Relaxed structures from a DFT study of a Si dangling bond (backed by three O) near the interface of SiO2 on Si(001) (model 2)

They can include metastable forms and reference structures, such as a clean host or a free molecule. Learned potentials proposed many of the starting structures, and made any amorphous part.

A reaction's end (H7O85Si167, net moment 1 μB), relaxed in HSE06:
259
Lattice="12.1738 0 0 0 12.1738 0 0.0833 -0.0539 29.9199" pbc="T T T"
H 12.1 8.156 0.073
Si 9.047 6.936 0.224
Si 7.031 10.742 0.568
Si 4.109 5.245 0.684
O 7.836 7.921 0.685
Si 0.936 0.406 0.846
O 8.595 5.564 0.948
Si 10.052 3.002 1.111
O 3.886 6.793 1.083
Si 11.143 7.741 1.111
H 3.528 1.223 1.164
Si 4.914 1.751 1.247
Si 0.012 4.089 1.242
O 2.045 11.423 1.17
Si 10.913 11.638 1.288
O 2.985 9.094 1.903
Si 7.312 8.833 1.961
Si 6.151 0.047 2.235
Si 1.128 2.333 2.316
Si 8.732 4.584 2.252
Si 4.741 3.754 2.384
Si 3.541 7.647 2.43
Si 9.92 1.145 2.502
Si 12.043 6.061 2.482
Si 10.989 9.644 2.482
Si 2.513 10.555 2.472
Si 5.586 7.999 3.523
Si 6.738 4.265 3.55
Si 9.028 9.182 3.634
Si 4.354 11.489 3.628
Si 7.93 0.655 3.654
Si 2.957 3 3.688
Si 1.791 6.67 3.711
Si 10.268 5.452 3.837
Si 0.633 10.212 3.839
Si 11.645 1.809 3.89
Si 6.127 6.12 4.904
Si 3.676 1.158 4.981
Si 7.305 2.472 5.002
Si 4.938 9.71 5.029
Si 8.489 10.987 5.028
Si 2.387 4.832 5.055
Si 9.633 7.345 5.053
Si 0.045 12.098 5.135
Si 10.967 3.65 5.169
Si 1.219 8.42 5.176
Si 4.287 5.472 6.309
Si 1.891 0.556 6.419
Si 5.483 1.823 6.355
Si 9.107 3.027 6.433
Si 7.851 6.697 6.409
Si 11.496 7.879 6.436
Si 3.1 9.087 6.406
Si 6.702 10.354 6.412
Si 10.333 11.531 6.407
Si 0.615 4.265 6.489
Si 6.091 0.006 7.74
Si 4.877 3.653 7.715
Si 3.677 7.263 7.743
Si 9.736 1.185 7.761
Si 1.247 2.391 7.768
Si 8.494 4.867 7.766
Si 12.138 6.082 7.817
Si 7.275 8.523 7.769
Si 10.934 9.72 7.78
Si 2.479 10.912 7.772
Si 7.918 0.576 9.106
Si 11.581 1.771 9.112
Si 3.063 3.03 9.111
Si 6.68 4.243 9.123
Si 10.313 5.454 9.15
Si 1.829 6.709 9.114
Si 5.46 7.909 9.127
Si 9.105 9.111 9.12
Si 0.617 10.324 9.108
Si 4.287 11.564 9.116
Si 2.438 4.869 10.445
Si 3.663 1.196 10.484
Si 7.285 2.381 10.454
Si 10.939 3.592 10.454
Si 6.091 6.093 10.471
Si 9.721 7.308 10.482
Si 1.22 8.527 10.497
Si 4.865 9.748 10.481
Si 8.523 10.937 10.481
Si 12.19 12.125 10.499
Si 9.113 2.95 11.799
Si 0.596 4.249 11.771
Si 4.263 5.478 11.808
Si 7.905 6.721 11.839
Si 11.539 7.929 11.841
Si 6.691 10.36 11.827
Si 1.852 0.557 11.861
Si 5.483 1.782 11.852
Si 3.039 9.178 11.851
Si 10.36 11.492 11.855
Si 1.242 2.44 13.111
Si 8.495 4.813 13.073
Si 12.114 6.062 13.118
Si 3.67 7.33 13.131
Si 9.707 1.123 13.188
Si 4.904 3.65 13.153
Si 7.344 8.592 13.199
Si 6.03 12.117 13.245
Si 10.976 9.711 13.305
Si 2.423 10.933 13.329
Si 11.595 1.789 14.417
Si 10.264 5.407 14.445
Si 1.78 6.742 14.374
Si 3.078 3.032 14.462
Si 6.739 4.255 14.507
Si 5.508 7.951 14.485
Si 7.87 0.502 14.574
Si 9.129 9.153 14.678
Si 0.597 10.33 14.746
Si 4.258 11.495 14.723
Si 2.543 4.974 15.652
Si 7.4 2.426 15.824
Si 10.955 3.577 15.758
Si 6.346 6.195 15.785
Si 9.39 7.098 15.837
Si 3.658 1.282 15.924
Si 12.161 0.138 15.967
Si 1.127 8.341 15.985
Si 4.845 9.563 16.08
Si 8.487 10.968 16.127
O 7.859 6.646 16.4
Si 0.612 4.457 16.895
Si 4.215 6.033 16.99
Si 11.446 7.251 17.137
Si 10.119 0.258 17.183
Si 5.553 1.991 17.154
Si 9.343 2.563 17.17
Si 1.793 0.906 17.31
Si 3.201 8.217 17.26
O 12.12 5.82 17.534
Si 6.724 9.969 17.501
O 5.31 3.354 18.006
O 5.984 0.868 18.23
H 2.178 11.955 18.199
Si 1.458 2.994 18.47
O 11.226 7.908 18.593
O 9.109 3.263 18.655
Si 4.261 4.399 18.654
O 3.009 8.513 18.871
O 2.892 3.592 18.979
Si 6.032 11.625 18.984
O 10.073 10.166 19.07
Si 7.186 8.425 19.341
Si 10.586 11.673 19.329
O 6.255 7.076 19.436
O 8.753 7.991 19.546
Si 10.224 8.661 19.585
O 4.567 11.384 19.644
O 0.483 2.949 19.762
O 12.151 11.737 19.809
O 4.858 4.917 20.063
O 7.139 11.676 20.154
Si 8.903 3.131 20.264
Si 2.959 8.32 20.477
H 6.749 9.215 20.51
O 9.744 0.109 20.561
O 7.932 1.899 20.604
Si 5.387 6.339 20.608
O 2.378 0.028 20.85
O 1.463 7.908 20.932
O 10.342 2.908 20.959
O 8.235 4.445 20.954
O 4.092 7.257 20.964
O 11.003 8.697 20.994
Si 3.695 11.259 20.987
Si 8.199 0.338 21.051
Si 0.789 -0.038 21.162
Si 11.922 2.778 21.179
O 3.263 9.726 21.193
Si 12.224 7.925 21.718
O 0.22 1.346 21.756
O 11.727 6.398 21.821
O 6.325 5.981 21.888
O 8.598 10.262 21.906
O 0.157 3.88 22.27
Si 7.343 4.767 22.274
O 0.603 11.013 22.286
O 4.594 11.663 22.261
H 7.908 9.939 22.488
H 9.395 10.293 22.452
O 6.564 3.421 22.744
Si 12.016 5.296 22.95
O 0.161 8.65 23.176
O 8.251 5.204 23.553
Si 0.067 10.219 23.56
O 1.143 5.79 23.748
Si 4.63 -0.008 23.787
O 4.984 1.556 23.752
O 10.697 10.704 23.814
O 10.809 5.292 24.006
Si 6.114 2.642 24.085
O 3.179 11.906 24.45
Si 9.418 4.79 24.603
O 5.747 11.395 24.652
O 7.339 1.869 24.827
O 9.556 3.181 24.751
O 8.228 10.61 24.846
O 0.973 10.531 24.865
O 3.226 5.216 25.037
O 5.595 6.354 24.961
O 6.334 8.878 24.979
O 5.474 3.737 25.075
Si 9.743 11.1 25.076
O 9.669 0.54 25.226
Si 1.644 5.399 25.214
Si 8.836 1.92 25.446
Si 6.734 10.384 25.405
Si 4.738 5.09 25.501
Si 2.392 10.99 25.51
O 0.968 3.976 25.638
Si 6.036 7.592 25.897
O 3.289 9.708 25.915
O 9.178 5.47 26.059
O 1.273 6.613 26.225
O 10.354 10.206 26.262
O 2.9 2.445 26.574
O 7.359 7.232 26.745
Si 1.372 2.909 26.794
O 0.444 1.558 26.86
O 4.842 7.907 26.933
O 2.144 11.769 26.897
O 8.773 2.204 27.032
O 6.664 10.529 27.026
O 4.741 5.147 27.116
H 3.615 2.635 27.186
Si 8.267 6.012 27.282
Si 3.721 8.991 27.309
O 12.027 8.502 27.528
Si 1.091 7.421 27.615
Si 11.149 9.877 27.618
Si 0.91 0.236 27.708
O 7.302 4.795 27.767
O 12.03 11.204 27.908
O 2.426 8.28 27.956
O 5.42 2.904 28.099
O 1.155 3.695 28.171
Si 5.768 4.493 28.159
O 5.481 0.277 28.301
O 4.414 10.034 28.347
Si 5.821 10.857 28.401
O 9.288 0.147 28.526
O 9.133 6.574 28.535
Si 8.87 1.71 28.551
O 0.912 6.274 28.759
O 10.011 9.788 28.787
Si 5.85 1.662 29.061
O 1.284 0.745 29.2
O 7.444 1.798 29.297
Si 1.304 4.785 29.328
O 9.855 2.643 29.423
O 5.479 5.113 29.612
Si 9.396 11.091 29.613
O 2.867 4.729 29.796

A reaction's end (H7O85Si167, net moment 1 μB), relaxed in HSE06:
259
Lattice="12.1738 0 0 0 12.1738 0 0.0833 -0.0539 29.9199" pbc="T T T"
H 12.102 8.159 0.08
Si 9.05 6.937 0.238
Si 7.029 10.737 0.564
Si 4.103 5.247 0.683
O 7.835 7.915 0.7
Si 0.925 0.399 0.839
O 8.603 5.561 0.959
Si 10.059 3.008 1.143
O 3.885 6.795 1.088
Si 11.145 7.745 1.119
H 3.516 1.22 1.178
Si 4.903 1.747 1.249
Si 0.016 4.099 1.249
O 2.04 11.423 1.169
Si 10.91 11.637 1.301
O 2.986 9.096 1.905
Si 7.31 8.836 1.968
Si 6.149 0.045 2.232
Si 1.13 2.332 2.31
Si 8.734 4.59 2.269
Si 4.74 3.754 2.381
Si 3.542 7.65 2.433
Si 9.924 1.143 2.519
Si 12.047 6.067 2.491
Si 10.991 9.644 2.493
Si 2.512 10.558 2.471
Si 5.586 8.001 3.527
Si 6.735 4.267 3.554
Si 9.028 9.184 3.64
Si 4.355 11.49 3.628
Si 7.927 0.655 3.656
Si 2.957 3 3.686
Si 1.795 6.674 3.717
Si 10.272 5.459 3.848
Si 0.637 10.214 3.844
Si 11.655 1.811 3.895
Si 6.128 6.122 4.907
Si 3.679 1.159 4.98
Si 7.306 2.473 5.003
Si 4.939 9.712 5.031
Si 8.491 10.989 5.032
Si 2.391 4.832 5.056
Si 9.636 7.35 5.061
Si 0.052 12.1 5.139
Si 10.974 3.652 5.173
Si 1.224 8.424 5.181
Si 4.29 5.473 6.311
Si 1.899 0.557 6.421
Si 5.486 1.824 6.355
Si 9.112 3.027 6.432
Si 7.854 6.697 6.412
Si 11.501 7.883 6.44
Si 3.105 9.088 6.411
Si 6.705 10.355 6.414
Si 10.337 11.534 6.408
Si 0.62 4.267 6.492
Si 6.097 0.008 7.74
Si 4.882 3.654 7.716
Si 3.681 7.264 7.745
Si 9.742 1.187 7.762
Si 1.254 2.392 7.769
Si 8.501 4.867 7.766
Si 12.143 6.085 7.82
Si 7.278 8.524 7.771
Si 10.939 9.723 7.783
Si 2.486 10.915 7.775
Si 7.925 0.576 9.106
Si 11.588 1.771 9.112
Si 3.07 3.031 9.111
Si 6.688 4.242 9.121
Si 1.835 6.71 9.117
Si 5.464 7.91 9.129
Si 9.109 9.112 9.121
Si 0.624 10.327 9.108
Si 4.295 11.567 9.116
Si 10.319 5.455 9.15
Si 2.444 4.868 10.445
Si 3.671 1.197 10.484
Si 7.292 2.381 10.455
Si 10.946 3.592 10.452
Si 6.101 6.093 10.467
Si 9.727 7.31 10.483
Si 1.228 8.53 10.497
Si 4.872 9.751 10.48
Si 8.529 10.938 10.48
Si 12.199 12.127 10.499
Si 9.121 2.949 11.797
Si 0.603 4.244 11.77
Si 4.275 5.476 11.8
Si 7.911 6.722 11.841
Si 11.548 7.932 11.839
Si 3.046 9.184 11.85
Si 6.698 10.361 11.826
Si 1.862 0.557 11.86
Si 5.49 1.781 11.852
Si 10.369 11.492 11.853
Si 1.249 2.435 13.113
Si 4.91 3.65 13.15
Si 8.503 4.812 13.07
Si 12.126 6.063 13.11
Si 3.69 7.332 13.116
Si 9.715 1.122 13.186
Si 7.354 8.596 13.2
Si 6.035 12.115 13.246
Si 10.986 9.713 13.306
Si 2.432 10.937 13.332
Si 1.804 6.741 14.349
Si 11.601 1.781 14.419
Si 10.275 5.413 14.436
Si 3.085 3.031 14.46
Si 6.746 4.251 14.503
Si 5.518 7.952 14.483
Si 7.878 0.498 14.569
Si 9.14 9.158 14.679
Si 0.604 10.338 14.749
Si 4.268 11.49 14.73
Si 2.559 4.981 15.639
Si 10.974 3.584 15.742
Si 7.405 2.42 15.818
Si 6.362 6.195 15.776
Si 9.405 7.101 15.833
Si 3.662 1.281 15.923
Si 12.154 0.139 15.988
Si 1.158 8.338 15.954
Si 4.855 9.552 16.091
Si 8.493 10.972 16.131
O 7.874 6.645 16.395
Si 0.628 4.472 16.882
Si 4.235 6.028 16.981
Si 9.35 2.596 17.15
Si 11.484 7.264 17.097
Si 10.105 0.271 17.213
Si 5.562 1.976 17.153
Si 1.795 0.913 17.312
Si 3.208 8.201 17.269
O 12.127 5.829 17.532
Si 6.746 9.942 17.504
O 5.346 3.341 18.007
O 5.965 0.834 18.224
H 2.173 11.965 18.206
Si 1.482 3.015 18.452
O 11.325 8.007 18.523
O 9.111 3.369 18.601
Si 4.296 4.395 18.641
O 2.987 8.467 18.881
O 2.925 3.591 18.959
Si 6.02 11.588 18.973
O 9.968 10.146 19.096
Si 7.273 8.398 19.339
O 8.827 7.869 19.428
Si 10.513 11.643 19.363
O 6.258 7.124 19.497
Si 10.254 8.63 19.528
O 4.561 11.317 19.626
O 0.507 3.027 19.742
O 12.078 11.689 19.829
O 4.899 4.916 20.045
Si 8.918 3.198 20.205
O 7.112 11.676 20.163
O 7.923 1.961 20.468
Si 2.937 8.28 20.49
H 7.038 9.224 20.544
O 9.657 0.027 20.618
Si 5.389 6.334 20.634
O 2.352 -0.031 20.773
O 10.351 2.876 20.864
Si 8.132 0.449 20.964
O 8.268 4.471 20.971
O 4.067 7.215 20.98
O 1.439 7.882 20.952
O 10.983 8.672 20.958
Si 3.673 11.219 20.965
Si 11.931 2.793 21.138
Si 0.775 12.111 21.138
O 3.256 9.686 21.198
O 0.264 1.362 21.679
Si 12.191 7.92 21.727
O 11.68 6.398 21.846
O 6.318 5.952 21.912
O 4.547 11.668 22.236
O 0.111 3.877 22.262
Si 7.36 4.757 22.297
O 0.609 11.035 22.304
O 7.857 0.38 22.547
O 6.625 3.384 22.759
Si 11.992 5.288 22.962
H 7.869 11.718 23.019
H 10.422 1.388 23.107
O 0.109 8.671 23.168
O 8.259 5.214 23.571
Si 12.215 10.24 23.568
O 4.98 1.548 23.732
O 1.132 5.782 23.736
Si 4.606 -0.009 23.764
O 10.709 10.773 23.849
O 10.81 5.261 24.042
Si 6.111 2.625 24.094
O 3.158 11.918 24.441
Si 9.408 4.783 24.634
O 5.711 11.37 24.622
O 8.193 10.64 24.743
O 9.511 3.175 24.794
O 7.279 1.889 24.949
O 0.973 10.508 24.866
O 5.42 3.741 25.025
O 3.217 5.269 25.043
O 5.613 6.345 24.97
O 6.335 8.863 24.979
Si 9.71 11.096 25.078
Si 1.632 5.417 25.211
O 9.606 0.522 25.339
Si 6.721 10.377 25.367
Si 8.795 1.922 25.512
Si 4.728 5.096 25.493
Si 2.385 10.99 25.502
O 0.976 3.988 25.641
Si 6.036 7.587 25.905
O 3.3 9.719 25.902
O 9.176 5.484 26.078
O 1.241 6.632 26.213
O 10.25 10.15 26.265
O 2.901 2.45 26.585
O 0.442 1.569 26.848
Si 1.373 2.918 26.796
O 7.351 7.242 26.773
O 4.826 7.896 26.927
O 2.13 11.763 26.892
O 6.679 10.543 26.991
O 8.768 2.244 27.091
O 4.738 5.13 27.11
H 3.619 2.65 27.19
Si 8.263 6.022 27.3
Si 3.718 8.996 27.295
O 12.004 8.511 27.526
Si 1.075 7.437 27.606
Si 11.106 9.874 27.598
Si 0.884 0.234 27.683
O 7.3 4.803 27.779
O 11.979 11.218 27.835
O 2.411 8.301 27.938
O 5.43 2.9 28.104
O 1.144 3.699 28.175
Si 5.766 4.492 28.16
O 5.506 0.278 28.295
O 4.43 10.036 28.326
Si 5.839 10.856 28.374
O 9.279 0.159 28.557
Si 8.866 1.722 28.595
O 9.134 6.58 28.551
O 0.911 6.285 28.75
O 10.005 9.794 28.804
Si 5.853 1.66 29.07
O 1.249 0.719 29.186
O 7.441 1.807 29.346
Si 1.297 4.797 29.325
O 9.859 2.65 29.461
O 5.47 5.116 29.61
Si 9.391 11.094 29.63
O 2.859 4.737 29.797
